Relaxed surfaces of ZrZn2 (Fd-3m)

Miller indices refer to the conventional cell with roughly a = 7.3 Å. A slab's termination, or an adsorbate's site, needn't be the most stable one. Unless it was free, the lattice is the bulk crystal's, which may come from another functional.

A (111) slab with Cl added as an adsorbate (ClZn8Zr4, net moment 3.5 μB), relaxed in RPBE with the first 6 atoms held:
13
Lattice="5.2848 0 0 -2.6424 4.5768 0 0 0 22.0119" pbc="T T F"
Zn 1.321 0.767 6.288
Zn 0.003 3.049 6.288
Zn 2.639 3.049 6.288
Zr 3.964 0.763 7.868
Zn -1.321 3.814 8.408
Zr 1.321 2.288 8.947
Zn 0.002 0.008 10.534
Zn 2.64 0.008 10.534
Zn 3.964 2.287 10.568
Zr 1.321 2.276 12.247
Zn 3.964 0.715 12.727
Zr -1.321 3.863 13.088
Cl 1.321 1.248 14.768

A (111) slab with Cl added as an adsorbate (ClZn8Zr4, net moment 3.9 μB), relaxed in RPBE with the first 6 atoms held:
13
Lattice="5.2848 0 0 -2.6424 4.5768 0 0 0 22.0119" pbc="T T F"
Zn 1.321 0.767 6.288
Zn 0.003 3.049 6.288
Zn 2.639 3.049 6.288
Zr 3.964 0.763 7.868
Zn -1.321 3.814 8.408
Zr 1.321 2.288 8.947
Zn 2.646 0.002 10.564
Zn 5.282 0.002 10.563
Zn 3.964 2.285 10.562
Zr 1.321 2.289 12.103
Zn 3.965 0.764 12.823
Zr -1.321 3.815 13.241
Cl -1.311 3.834 15.597

A (111) slab with OH added as an adsorbate (HOZn8Zr4, net moment 4 μB), relaxed in RPBE with the first 6 atoms held:
14
Lattice="5.2848 0 0 -2.6424 4.5768 0 0 0 22.0119" pbc="T T F"
Zn 1.321 0.767 6.288
Zn 0.003 3.049 6.288
Zn 2.639 3.049 6.288
Zr 3.964 0.763 7.868
Zn -1.321 3.814 8.408
Zr 1.321 2.288 8.947
Zn 2.645 0.002 10.564
Zn 5.282 0.002 10.564
Zn 3.964 2.285 10.564
Zr 1.321 2.289 12.1
Zn 3.964 0.764 12.815
Zr -1.321 3.815 13.285
O -1.321 3.828 15.225
H -1.321 3.846 16.186

A (111) slab with OH added as an adsorbate (HOZn8Zr4, net moment 3.2 μB), relaxed in RPBE with the first 6 atoms held:
14
Lattice="5.2848 0 0 -2.6424 4.5768 0 0 0 22.0119" pbc="T T F"
Zn 1.321 0.767 6.288
Zn 0.003 3.049 6.288
Zn 2.639 3.049 6.288
Zr 3.964 0.763 7.868
Zn -1.321 3.814 8.408
Zr 1.321 2.288 8.947
Zn -0.001 0.013 10.542
Zn 2.64 0.008 10.539
Zn 3.96 2.279 10.546
Zr 1.316 2.274 12.317
Zn 3.946 0.728 12.739
Zr -1.328 3.855 13.04
O 1.322 1.047 14.251
H 0.514 1.269 14.749
